Relaxed structures from a DFT study of an O vacancy holding one H in amorphous In-Ga-Zn oxide (In:Ga:Zn = 1:3:2)

They can include metastable forms and reference structures, such as a clean host or a free molecule. Learned potentials proposed many of the starting structures, and made any amorphous part.

A periodic cell (Ga36HIn12O95Zn24, charge +1), relaxed in r2SCAN:
168
Lattice="12.9295 0 0 0 12.9295 0 0 0 12.9295" pbc="T T T"
O 1.741 11.432 0.118
Ga 1.065 7.643 0.198
O 6.71 1.925 0.426
O 2.022 2.028 0.532
Ga 3.824 1.969 0.592
O 5.655 7.588 0.564
O 4.674 10.46 0.757
O 4.245 0.176 0.915
In 8.18 3.51 0.903
O 0.318 6.206 1.018
Ga 7.332 6.675 1.085
O 6.51 4.989 1.219
H 3.681 5.656 1.22
In 11.084 6.133 1.292
Ga 11.006 9.744 1.402
O 10.307 12.568 1.647
O 0.265 0.559 1.729
O 1.521 8.73 1.665
Ga 1.311 10.591 1.717
O 7.247 12.177 1.658
O 9.09 5.164 1.865
Ga 6.834 1.037 2.032
O 4.308 3.042 2.041
Ga 4.908 4.754 2.017
O 10.783 8.012 2.12
O 9.3 10.004 2.141
O 12.403 10.787 2.065
Ga 1.3 1.973 2.228
O 8.28 2.057 2.546
In 4.954 11.671 2.509
Ga 8.877 11.719 2.454
Zn 0.694 5.275 2.628
O 7.463 7.659 2.635
Ga 11.891 12.658 2.664
O 2.658 11.367 2.799
O 0.537 3.436 2.884
Ga 9.132 8.354 3.128
O 11.502 5.27 3.194
Ga 2.186 8.061 3.302
O 5.61 0.69 3.397
Zn 5.659 7.611 3.513
O 3.955 8.433 3.465
O 5.016 5.675 3.562
O 11.165 1.249 3.748
O 2.341 1.314 3.662
Ga 9.365 5.031 3.674
Zn 4.093 2.05 3.756
Zn 11.814 3.269 3.856
O 1.607 6.408 3.913
Ga 9.325 1.501 4.011
Ga 1.868 12.492 4.036
O 9.027 12.431 4.128
O 9.543 6.785 4.317
O 5.47 10.717 4.261
O 0.022 12.419 4.304
O 9.871 3.462 4.497
O 1.616 9.373 4.457
Zn 11.542 6.519 4.673
O 8.964 9.398 4.71
In 3.631 9.951 4.998
In 5.756 4.626 5.129
O 7.828 4.905 5.102
Zn 7.001 9.853 5.126
Zn 6.253 1.154 5.28
O 4.993 2.739 5.304
O 6.434 7.952 5.318
O 8.092 1.701 5.413
Ga 12.106 0.739 5.48
O 2.783 11.921 5.548
Zn 8.01 6.877 5.592
O 12.408 2.64 5.683
Ga 1.514 5.824 5.691
O 11.667 8.064 5.838
Zn 0.435 9.037 5.85
Ga 9.434 11.712 5.816
O 12.648 5.335 5.859
Ga 8.478 3.369 6.1
Ga 10.009 8.845 6.147
O 2.406 4.324 6.205
O 10.55 0.192 6.325
O 7.725 11.207 6.369
O 0.6 0.581 6.795
In 1.345 2.583 6.784
O 5.082 5.548 6.822
Zn 5.173 7.588 6.814
O 3.845 8.941 6.784
O 10.435 10.481 6.82
Ga 11.645 3.946 6.88
O 1.292 7.3 6.851
Ga 1.544 11.928 6.935
O 5.889 0.52 7.101
O 8.965 7.684 7.094
O 0.486 10.475 7.124
O 9.935 3.063 7.261
Zn 3.995 3.926 7.316
O 7.215 3.543 7.522
O 10.735 5.455 7.508
Zn 4.026 0.462 7.688
In 12.28 6.8 7.672
Zn 9.86 1.222 7.788
Ga 6.972 12.053 7.768
O 3.117 2.214 7.861
Zn 2.474 8.366 8.004
O 0.007 3.428 8.204
Zn 6.398 5.282 8.339
O 2.718 12.103 8.332
O 6.268 7.534 8.409
Zn 6.513 1.98 8.486
In 11.798 10.476 8.473
O 8.304 0.115 8.617
Zn 9.441 4.542 8.573
Ga 8.14 7.59 8.713
O 12.115 8.477 8.883
O 5.908 11.065 8.909
O 4.924 4.23 9.236
O 8.113 5.801 9.295
O 3.242 7.034 9.417
O 4.811 0.898 9.532
O 10.705 0.917 9.5
Zn 6.097 9.169 9.526
O 2.233 9.495 9.637
O 12.8 6.002 9.688
Ga 0.428 4.274 9.809
O 8.023 8.999 9.84
Ga 1.998 11.345 9.874
O 0.148 11.567 9.892
Ga 3.628 5.369 9.992
O 10.379 10.932 9.979
Ga 9.472 12.513 10.011
In 3.143 2.147 10.098
O 2.266 4.107 10.061
Ga 5.037 12.087 10.138
In 12.624 0.936 10.19
O 9.972 3.865 10.295
O 6.955 2.289 10.374
Ga 12.067 7.543 10.515
O 10.233 7.439 10.62
O 1.684 0.799 10.697
Ga 3.217 8.394 10.692
Zn 8.711 2.57 11.028
O 12.675 3.017 11.016
O 3.497 11.576 10.993
Zn 6.021 4.127 11.103
O 4.925 9.009 11.076
In 9.143 5.762 11.268
O 4.647 5.447 11.548
Zn 11.797 11.111 11.467
In 9.11 8.983 11.612
O 8.877 0.02 11.692
Ga 6.043 1.376 11.691
O 5.993 12.494 11.657
O 4.467 2.415 11.832
Ga 11.128 3.578 11.758
O 0.043 8.353 11.846
O 7.775 4.284 11.907
O 12.055 0.063 12.044
O 2.783 7.535 12.314
O 10.927 5.26 12.406
O 7.434 9.933 12.519
O 10.711 9.969 12.557
Zn 7.575 11.819 12.583
O 9.923 2.501 12.716
O 8.507 7.165 12.72
Ga 5.751 9.292 12.728
Zn 0.968 0.382 12.782
Ga 3.562 11.682 12.831
Zn 10.375 0.582 12.9
Ga 4.259 6.585 12.886

A periodic cell (Ga36HIn12O95Zn24, charge +1), relaxed in HSE06:
168
Lattice="12.9295 0 0 0 12.9295 0 0 0 12.9295" pbc="T T T"
O 1.747 11.427 0.121
Ga 1.058 7.639 0.199
O 6.714 1.922 0.425
O 2.022 2.021 0.533
Ga 3.818 1.966 0.585
O 5.634 7.594 0.573
O 4.679 10.473 0.754
O 4.239 0.175 0.905
In 8.179 3.507 0.904
O 0.316 6.202 1.015
Ga 7.306 6.68 1.077
O 6.508 4.991 1.22
H 3.674 5.668 1.261
In 11.092 6.113 1.308
Ga 11.001 9.74 1.389
O 0.258 0.564 1.725
O 1.518 8.721 1.667
Ga 1.308 10.58 1.711
O 7.275 12.176 1.651
O 10.315 12.572 1.653
O 9.098 5.134 1.871
Ga 6.846 1.023 2.021
O 4.303 3.045 2.023
Ga 4.92 4.745 2.029
O 10.756 8.001 2.08
O 12.402 10.777 2.05
Ga 1.301 1.966 2.224
O 9.315 10.009 2.156
O 8.282 2.051 2.539
In 4.932 11.671 2.509
Ga 8.892 11.722 2.46
Zn 0.702 5.269 2.625
O 7.463 7.653 2.624
Ga 11.896 12.657 2.66
O 2.649 11.363 2.788
O 0.547 3.429 2.881
Ga 9.129 8.346 3.114
O 11.52 5.27 3.193
Ga 2.183 8.055 3.303
O 5.619 0.669 3.377
Zn 5.652 7.591 3.525
O 3.948 8.418 3.47
O 2.352 1.294 3.639
O 5.043 5.646 3.577
Zn 4.105 2.032 3.725
Ga 9.342 5.022 3.676
O 11.169 1.255 3.75
Zn 11.822 3.276 3.857
O 1.617 6.401 3.915
Ga 9.332 1.508 4.003
Ga 1.866 12.483 4.028
O 9.047 12.432 4.132
O 5.449 10.707 4.244
O 9.544 6.771 4.301
O 0.021 12.422 4.29
O 9.868 3.465 4.493
O 1.619 9.359 4.459
Zn 11.528 6.511 4.683
O 8.953 9.368 4.703
In 3.627 9.934 4.996
O 7.824 4.903 5.105
Zn 7.001 9.868 5.117
In 5.76 4.606 5.153
Zn 6.263 1.157 5.279
O 5.014 2.726 5.257
O 6.438 7.96 5.313
O 8.104 1.705 5.405
Ga 12.116 0.75 5.467
O 2.772 11.894 5.531
Zn 8.02 6.892 5.579
O 12.412 2.648 5.691
Ga 1.505 5.828 5.69
O 11.661 8.068 5.839
Zn 0.425 9.05 5.847
Ga 9.444 11.736 5.828
O 12.646 5.34 5.857
Ga 8.482 3.369 6.097
Ga 10.007 8.854 6.141
O 2.393 4.336 6.226
O 10.573 0.2 6.33
O 7.731 11.226 6.364
O 0.634 0.597 6.749
In 1.345 2.595 6.795
O 5.089 5.547 6.823
Zn 5.196 7.594 6.813
O 3.843 8.924 6.77
O 10.437 10.486 6.806
Ga 11.653 3.957 6.88
O 1.284 7.297 6.855
Ga 1.548 11.934 6.924
O 5.894 0.525 7.11
O 8.966 7.694 7.091
O 0.474 10.496 7.115
O 9.937 3.086 7.26
Zn 3.961 3.98 7.37
O 7.209 3.545 7.507
O 10.76 5.466 7.516
Zn 4.025 0.487 7.702
In 12.287 6.812 7.676
Zn 9.89 1.24 7.787
Ga 6.981 12.062 7.77
O 3.111 2.238 7.878
Zn 2.495 8.338 8.006
O 0.014 3.445 8.201
Zn 6.404 5.285 8.346
O 2.716 12.107 8.323
O 6.279 7.552 8.412
Zn 6.532 1.983 8.483
In 11.804 10.475 8.463
O 8.32 0.122 8.606
Zn 9.465 4.566 8.579
Ga 8.144 7.596 8.708
O 12.094 8.478 8.885
O 5.923 11.082 8.92
O 4.924 4.268 9.26
O 8.122 5.814 9.294
O 3.242 7.025 9.442
O 4.792 0.901 9.543
O 10.72 0.926 9.501
Zn 6.121 9.182 9.545
O 2.248 9.484 9.632
O 12.805 6.007 9.688
Ga 0.425 4.278 9.811
O 8.047 8.994 9.847
O 10.402 10.957 9.945
Ga 2.002 11.324 9.854
O 0.162 11.565 9.882
Ga 3.617 5.368 10.036
Ga 9.483 12.523 9.998
In 3.131 2.145 10.107
O 2.262 4.104 10.069
Ga 5.03 12.094 10.139
In 12.62 0.932 10.211
O 9.959 3.881 10.306
O 6.948 2.28 10.376
Ga 12.064 7.543 10.516
O 1.668 0.828 10.699
O 10.239 7.425 10.659
Ga 3.222 8.392 10.699
Zn 8.695 2.591 11.035
O 12.654 3.029 11.008
O 3.489 11.58 10.986
Zn 5.998 4.121 11.135
O 4.925 9.01 11.082
In 9.134 5.756 11.277
Zn 11.784 11.105 11.45
O 4.614 5.43 11.596
In 9.097 8.954 11.632
Ga 6.04 1.373 11.693
O 5.989 12.497 11.652
O 8.886 12.92 11.681
O 4.466 2.411 11.829
Ga 11.115 3.581 11.762
O 0.047 8.344 11.841
O 7.764 4.282 11.915
O 12.05 0.052 12.041
O 2.778 7.539 12.322
O 10.899 5.246 12.434
O 7.425 9.92 12.514
O 10.694 9.958 12.547
Zn 7.57 11.808 12.575
O 9.913 2.497 12.707
O 8.457 7.151 12.696
Ga 5.744 9.291 12.734
Zn 0.963 0.371 12.787
Ga 3.56 11.682 12.825
Zn 10.367 0.574 12.895
Ga 4.238 6.588 12.914

A periodic cell (Ga36HIn12O95Zn24, net moment 1 μB), relaxed in r2SCAN:
168
Lattice="12.9295 0 0 0 12.9295 0 0 0 12.9295" pbc="T T T"
Ga 1.152 7.785 0.068
O 1.766 11.469 0.112
Ga 4.137 6.439 0.184
O 6.769 1.98 0.5
O 2.029 2.077 0.511
Ga 3.832 2.011 0.612
O 5.459 7.651 0.688
O 5.865 5.199 0.798
O 0.428 6.251 0.817
O 4.663 10.523 0.765
O 4.217 0.222 0.937
In 8.542 3.335 0.854
Ga 7.131 6.628 1.11
H 3.113 5.782 1.288
In 11.335 6.21 1.273
Ga 11.013 9.801 1.418
O 1.511 8.774 1.621
O 0.28 0.626 1.732
Ga 1.332 10.637 1.709
O 7.235 12.199 1.718
O 10.337 12.528 1.655
Ga 6.879 1.084 2.107
O 4.162 3.078 2.089
O 8.273 5.016 2.058
O 10.783 8.025 2.078
O 9.297 10.018 2.142
O 12.428 10.822 2.062
Ga 1.302 2.059 2.215
Zn 1.383 5.264 2.197
Ga 5.519 4.315 2.342
O 8.464 1.931 2.504
In 4.957 11.732 2.509
Ga 8.885 11.741 2.485
O 7.405 7.723 2.572
O 0.582 3.629 2.718
Ga 11.908 12.702 2.657
O 2.654 11.422 2.804
O 11.138 5.185 3.071
Ga 9.077 8.355 3.091
Ga 2.185 8.092 3.251
O 5.608 0.768 3.436
O 5.12 5.696 3.499
Zn 5.627 7.642 3.48
O 3.937 8.482 3.456
O 11.221 1.327 3.714
O 2.275 1.399 3.707
Ga 9.199 5.002 3.655
Zn 4.056 2.115 3.82
Zn 11.864 3.413 3.787
O 1.608 6.41 3.78
Ga 1.852 12.551 4.023
Ga 9.385 1.531 4.075
O 9.106 12.455 4.149
O 9.446 6.796 4.256
O 5.445 10.774 4.263
O 0.01 12.429 4.3
O 1.585 9.39 4.404
O 9.829 3.47 4.552
Zn 11.404 6.479 4.59
O 8.925 9.395 4.68
In 3.604 9.987 4.974
In 5.772 4.657 5.141
Zn 6.977 9.887 5.107
Zn 6.217 1.216 5.333
O 7.842 4.942 5.252
O 6.409 7.997 5.3
Ga 12.111 0.784 5.443
O 8.068 1.714 5.419
O 4.907 2.781 5.438
O 2.759 11.958 5.529
O 12.433 2.681 5.614
Ga 1.445 5.807 5.552
Zn 7.976 6.922 5.603
O 12.573 5.329 5.678
O 11.623 8.058 5.768
Zn 0.387 9.037 5.771
Ga 9.429 11.779 5.86
O 2.365 4.348 6.136
Ga 9.986 8.88 6.108
Ga 8.482 3.361 6.152
O 10.554 0.277 6.312
O 7.71 11.236 6.343
O 3.814 8.934 6.727
O 0.559 0.591 6.798
In 1.327 2.599 6.764
Ga 11.621 3.965 6.803
O 5.142 5.589 6.847
O 1.243 7.269 6.766
Zn 5.184 7.615 6.827
O 10.457 10.512 6.767
Ga 1.524 11.945 6.917
O 5.883 0.538 7.139
O 8.966 7.719 7.092
O 0.503 10.451 7.081
Zn 3.977 3.906 7.221
O 9.957 3.076 7.312
O 10.732 5.484 7.444
O 7.249 3.511 7.608
In 12.262 6.825 7.618
Zn 4.003 0.472 7.688
O 3.055 2.191 7.835
Ga 7.004 12.095 7.768
Zn 9.918 1.232 7.859
Zn 2.482 8.295 7.938
O 12.919 3.518 8.143
O 2.73 12.073 8.292
Zn 6.376 5.168 8.401
O 6.261 7.689 8.426
In 11.829 10.491 8.419
O 8.485 12.891 8.53
Zn 6.371 2.059 8.559
Zn 9.466 4.611 8.569
Ga 8.095 7.607 8.687
O 11.952 8.464 8.853
O 5.987 11.149 8.982
O 4.795 4.12 9.111
O 8.095 5.824 9.302
O 3.296 7.011 9.314
O 4.781 0.96 9.539
O 10.691 0.966 9.624
Zn 6.216 9.272 9.604
O 2.28 9.418 9.587
O 12.787 6.051 9.673
Ga 0.402 4.309 9.776
Ga 2.062 11.242 9.812
O 0.235 11.559 9.848
Ga 3.641 5.347 9.929
O 8.153 8.958 9.898
O 10.511 10.928 9.951
Ga 9.503 12.439 10.026
In 3.178 2.252 10.081
O 2.222 4.149 10.059
In 12.659 0.89 10.219
Ga 5.061 12.166 10.174
O 7.163 1.907 10.314
O 10.012 4.013 10.339
Ga 12.084 7.601 10.503
Ga 3.331 8.332 10.629
O 1.708 0.931 10.73
Zn 8.779 2.588 10.853
O 12.663 3.076 11.014
O 3.497 11.61 10.962
O 10.366 7.312 11.053
O 4.959 9.085 11.056
In 9.03 5.716 11.342
Zn 11.909 10.979 11.443
O 4.511 5.545 11.529
Ga 6.158 1.423 11.746
O 8.902 12.677 11.728
Ga 11.129 3.552 11.797
O 0.085 8.533 11.755
In 9.074 8.907 11.759
O 5.92 12.539 11.757
O 4.59 2.519 11.89
Zn 5.859 4.266 11.93
O 7.76 4.115 11.952
O 12.134 12.881 12.044
O 2.83 7.592 12.257
O 9.97 2.285 12.551
O 7.369 9.873 12.57
O 10.696 9.976 12.575
Zn 7.49 11.753 12.635
O 8.237 7.095 12.675
Zn 1.013 0.415 12.784
Zn 10.405 0.367 12.827
Ga 5.665 9.256 12.773
Ga 3.586 11.733 12.805
O 10.506 4.896 12.888

A periodic cell (Ga36HIn12O95Zn24, net moment 1 μB), relaxed in HSE06:
168
Lattice="12.9295 0 0 0 12.9295 0 0 0 12.9295" pbc="T T T"
Ga 1.171 7.731 0.104
O 1.763 11.46 0.114
Ga 4.157 6.469 0.189
O 2.018 2.049 0.518
O 6.75 1.964 0.494
Ga 3.817 2.001 0.608
O 5.497 7.664 0.656
O 5.907 5.207 0.817
O 4.672 10.528 0.758
O 4.215 0.215 0.927
In 8.477 3.319 0.88
O 0.468 6.218 0.895
Ga 7.16 6.641 1.093
H 3.188 5.82 1.315
In 11.369 6.205 1.3
Ga 11.005 9.784 1.392
O 1.518 8.758 1.636
O 0.262 0.611 1.731
Ga 1.323 10.616 1.7
O 7.248 12.188 1.707
O 10.337 12.53 1.654
O 8.366 5.033 2.019
O 12.42 10.801 2.042
Ga 6.861 1.056 2.096
O 4.14 3.082 2.072
O 10.774 8.018 2.054
Ga 1.299 2.022 2.221
O 9.313 10.017 2.153
Ga 5.495 4.315 2.335
Zn 1.354 5.226 2.291
O 8.441 1.904 2.499
In 4.934 11.713 2.509
Ga 8.891 11.737 2.481
O 7.42 7.707 2.571
Ga 11.904 12.683 2.658
O 0.578 3.575 2.75
O 2.641 11.407 2.79
O 11.168 5.189 3.086
Ga 9.086 8.35 3.088
Ga 2.195 8.081 3.262
O 5.599 0.738 3.423
O 5.127 5.673 3.517
Zn 5.633 7.618 3.486
O 3.943 8.472 3.463
Ga 9.22 5.004 3.642
O 11.213 1.307 3.725
O 2.288 1.359 3.689
Zn 4.062 2.097 3.794
Zn 11.854 3.392 3.804
O 1.64 6.402 3.821
Ga 1.848 12.522 4.022
Ga 9.378 1.518 4.062
O 9.108 12.44 4.148
O 9.46 6.791 4.253
O 5.428 10.763 4.254
O 0.006 12.418 4.29
O 1.596 9.366 4.422
O 9.822 3.46 4.521
Zn 11.406 6.474 4.62
O 8.928 9.38 4.682
In 3.609 9.961 4.983
In 5.787 4.634 5.14
Zn 6.978 9.893 5.105
O 7.847 4.935 5.232
Zn 6.22 1.223 5.33
O 6.418 8 5.294
Ga 12.113 0.775 5.439
O 8.076 1.713 5.411
O 4.913 2.775 5.406
O 2.749 11.918 5.52
O 12.425 2.672 5.633
Ga 1.443 5.809 5.587
Zn 7.985 6.922 5.592
O 12.579 5.32 5.69
O 11.623 8.057 5.789
Zn 0.384 9.046 5.785
Ga 9.437 11.769 5.857
Ga 8.487 3.363 6.133
Ga 9.982 8.873 6.115
O 2.35 4.343 6.157
O 10.566 0.256 6.315
O 7.717 11.243 6.348
O 3.809 8.912 6.727
O 0.589 0.593 6.759
In 1.325 2.596 6.772
Ga 11.636 3.969 6.819
O 5.151 5.577 6.823
O 1.234 7.263 6.793
Zn 5.197 7.605 6.816
O 10.451 10.502 6.775
Ga 1.528 11.94 6.913
O 5.883 0.539 7.142
O 8.964 7.712 7.095
O 0.481 10.472 7.084
Zn 3.964 3.932 7.236
O 9.956 3.096 7.295
O 10.761 5.488 7.462
O 7.243 3.506 7.577
In 12.262 6.84 7.643
Zn 4.002 0.484 7.706
Zn 9.924 1.244 7.834
O 3.051 2.2 7.842
Ga 7.004 12.099 7.767
Zn 2.489 8.288 7.96
O 0.002 3.511 8.149
O 2.723 12.074 8.292
Zn 6.376 5.16 8.392
O 6.262 7.686 8.417
In 11.824 10.488 8.428
O 8.458 0.005 8.537
Zn 6.411 2.04 8.548
Zn 9.477 4.627 8.573
Ga 8.093 7.607 8.692
O 12.007 8.478 8.874
O 5.97 11.164 8.969
O 4.781 4.156 9.11
O 8.088 5.824 9.297
O 3.284 7.017 9.348
O 4.772 0.964 9.553
O 10.716 0.965 9.586
Zn 6.199 9.277 9.578
O 2.274 9.429 9.605
O 12.776 6.038 9.676
Ga 0.41 4.307 9.779
Ga 2.047 11.251 9.813
O 8.13 8.983 9.869
O 10.489 10.96 9.925
O 0.222 11.567 9.853
Ga 3.638 5.356 9.958
Ga 9.502 12.481 10.011
In 3.168 2.255 10.076
O 2.225 4.151 10.076
In 12.655 0.912 10.221
Ga 5.047 12.165 10.172
O 7.138 1.957 10.33
O 9.989 4.006 10.341
Ga 12.06 7.575 10.511
Ga 3.325 8.349 10.645
O 1.694 0.95 10.707
Zn 8.75 2.619 10.904
O 10.292 7.345 10.896
O 12.647 3.082 11.002
O 4.954 9.105 11.05
O 3.484 11.624 10.964
In 9.043 5.73 11.34
Zn 11.842 11.041 11.433
O 4.514 5.551 11.549
Ga 6.126 1.423 11.732
In 9.06 8.913 11.714
O 5.929 12.543 11.735
O 8.915 12.73 11.716
Ga 11.127 3.588 11.789
O 0.031 8.406 11.833
O 4.572 2.52 11.893
O 7.769 4.141 11.981
Zn 5.858 4.273 11.951
O 12.112 12.921 12.037
O 2.84 7.609 12.271
O 7.381 9.894 12.542
O 9.973 2.357 12.603
O 10.68 9.964 12.551
Zn 7.507 11.774 12.615
O 8.257 7.113 12.656
Zn 0.997 0.4 12.789
Zn 10.396 0.428 12.849
O 10.616 5.027 12.782
Ga 5.683 9.274 12.755
Ga 3.578 11.725 12.806

A periodic cell (Ga36HIn12O95Zn24, charge -1), relaxed in r2SCAN:
168
Lattice="12.9295 0 0 0 12.9295 0 0 0 12.9295" pbc="T T T"
Ga 4.109 6.446 0.133
O 1.775 11.438 0.088
Ga 1.095 7.628 0.211
O 6.832 1.878 0.377
O 2.097 2.048 0.529
Ga 3.905 1.979 0.591
O 5.579 7.582 0.552
O 4.681 10.458 0.738
O 4.261 0.172 0.9
In 8.246 3.493 0.937
Ga 7.22 6.639 1.046
O 6.425 4.921 1.052
O 0.463 6.167 1.107
In 11.263 6.045 1.383
Ga 11.032 9.707 1.374
O 10.322 12.585 1.637
O 0.352 0.502 1.724
O 1.495 8.766 1.662
Ga 1.319 10.63 1.695
O 7.245 12.175 1.675
Ga 4.426 4.893 1.914
O 9.076 5.159 1.883
Ga 6.822 1.054 2.022
O 4.557 2.995 1.984
O 12.405 10.792 2.038
O 10.801 7.973 2.078
O 9.331 9.995 2.12
Ga 1.279 2.009 2.187
Ga 8.899 11.714 2.434
Zn 1.311 5.108 2.494
In 4.965 11.683 2.48
O 8.284 2.035 2.561
O 0.318 3.451 2.596
O 7.453 7.671 2.566
Ga 11.911 12.668 2.638
H 2.822 4.582 2.761
O 2.666 11.403 2.787
Ga 9.126 8.329 3.089
O 11.368 5.234 3.302
Ga 2.079 8.087 3.32
O 5.604 0.697 3.403
O 5.152 5.718 3.395
Zn 5.629 7.649 3.429
O 3.867 8.379 3.511
O 11.175 1.252 3.728
O 2.326 1.411 3.657
Zn 4.112 2.134 3.689
Ga 9.4 5.055 3.692
Zn 11.809 3.305 3.839
Ga 9.327 1.491 4.022
O 1.306 6.528 3.972
Ga 1.885 12.56 3.999
O 9.047 12.427 4.112
O 5.442 10.688 4.212
O 9.527 6.841 4.323
O 0.044 12.444 4.284
O 9.837 3.427 4.515
O 1.568 9.442 4.459
Zn 11.641 6.56 4.634
O 8.96 9.427 4.669
In 5.779 4.684 4.977
In 3.599 9.965 4.971
O 7.853 4.914 5.109
Zn 6.995 9.862 5.084
Zn 6.227 1.192 5.276
O 4.986 2.808 5.296
O 6.425 7.977 5.253
Ga 12.109 0.759 5.448
O 8.075 1.687 5.426
O 2.784 11.969 5.52
Zn 7.983 6.884 5.576
O 12.42 2.668 5.656
Ga 1.459 5.854 5.708
O 11.659 8.068 5.842
Ga 9.424 11.708 5.811
O 12.61 5.346 5.948
Zn 0.44 9.027 5.88
Ga 8.514 3.361 6.081
O 2.387 4.354 6.148
Ga 9.985 8.836 6.102
O 10.569 0.18 6.294
O 7.682 11.239 6.308
O 5.167 5.577 6.719
O 0.581 0.596 6.787
In 1.336 2.603 6.766
Zn 5.182 7.598 6.758
O 3.835 8.947 6.753
O 10.415 10.464 6.807
Ga 11.623 3.944 6.919
O 1.257 7.319 6.88
Ga 1.542 11.956 6.907
O 5.897 0.583 7.12
O 8.939 7.698 7.079
O 0.487 10.501 7.116
Zn 4.02 3.92 7.167
O 9.97 3.009 7.256
O 7.356 3.598 7.595
O 10.672 5.428 7.564
Zn 4.019 0.473 7.692
In 12.212 6.793 7.692
Ga 6.988 12.093 7.741
Zn 9.903 1.179 7.797
O 3.091 2.198 7.804
Zn 2.505 8.329 8
O 0.019 3.432 8.215
O 2.731 12.076 8.301
Zn 6.363 5.271 8.357
O 6.247 7.599 8.377
Zn 6.451 2.107 8.495
Zn 9.308 4.491 8.55
In 11.806 10.477 8.453
O 8.456 12.883 8.521
Ga 8.112 7.605 8.703
O 12.113 8.479 8.9
O 5.909 11.128 8.89
O 4.821 4.153 9.019
O 8.066 5.836 9.313
O 3.278 7.013 9.366
O 10.726 0.918 9.539
O 4.8 0.958 9.539
Zn 6.108 9.225 9.504
O 2.25 9.435 9.645
O 12.791 6.009 9.699
Ga 0.443 4.288 9.819
O 8.039 9.037 9.814
Ga 2.028 11.27 9.829
Ga 3.712 5.343 9.927
O 0.198 11.576 9.883
O 10.446 10.918 9.968
Ga 9.497 12.476 10.013
In 3.197 2.245 10.074
O 2.276 4.154 10.098
Ga 5.047 12.139 10.135
In 12.664 0.947 10.195
O 7.202 1.935 10.247
O 10.022 3.942 10.286
Ga 12.051 7.543 10.536
O 10.222 7.436 10.639
O 1.723 0.914 10.712
Ga 3.275 8.326 10.686
Zn 8.776 2.599 10.96
O 12.689 3.039 11.027
O 4.925 9.082 11.034
O 3.493 11.613 10.953
In 9.132 5.752 11.272
O 4.677 5.62 11.463
Zn 11.812 11.112 11.465
Ga 6.141 1.427 11.623
In 9.076 8.962 11.627
O 5.956 12.529 11.677
O 8.94 12.791 11.72
Ga 11.149 3.606 11.772
O 4.601 2.533 11.855
O 7.836 4.161 11.881
O 12.906 8.307 11.921
O 12.109 0.055 12.047
Zn 5.951 4.373 12.072
O 2.776 7.546 12.309
O 10.937 5.271 12.467
O 7.405 9.921 12.514
O 10.703 9.964 12.54
O 8.357 7.14 12.632
Zn 7.53 11.807 12.588
Zn 1.041 0.404 12.747
O 9.969 2.479 12.688
Ga 5.729 9.239 12.712
Ga 3.598 11.682 12.792
Zn 10.398 0.56 12.866
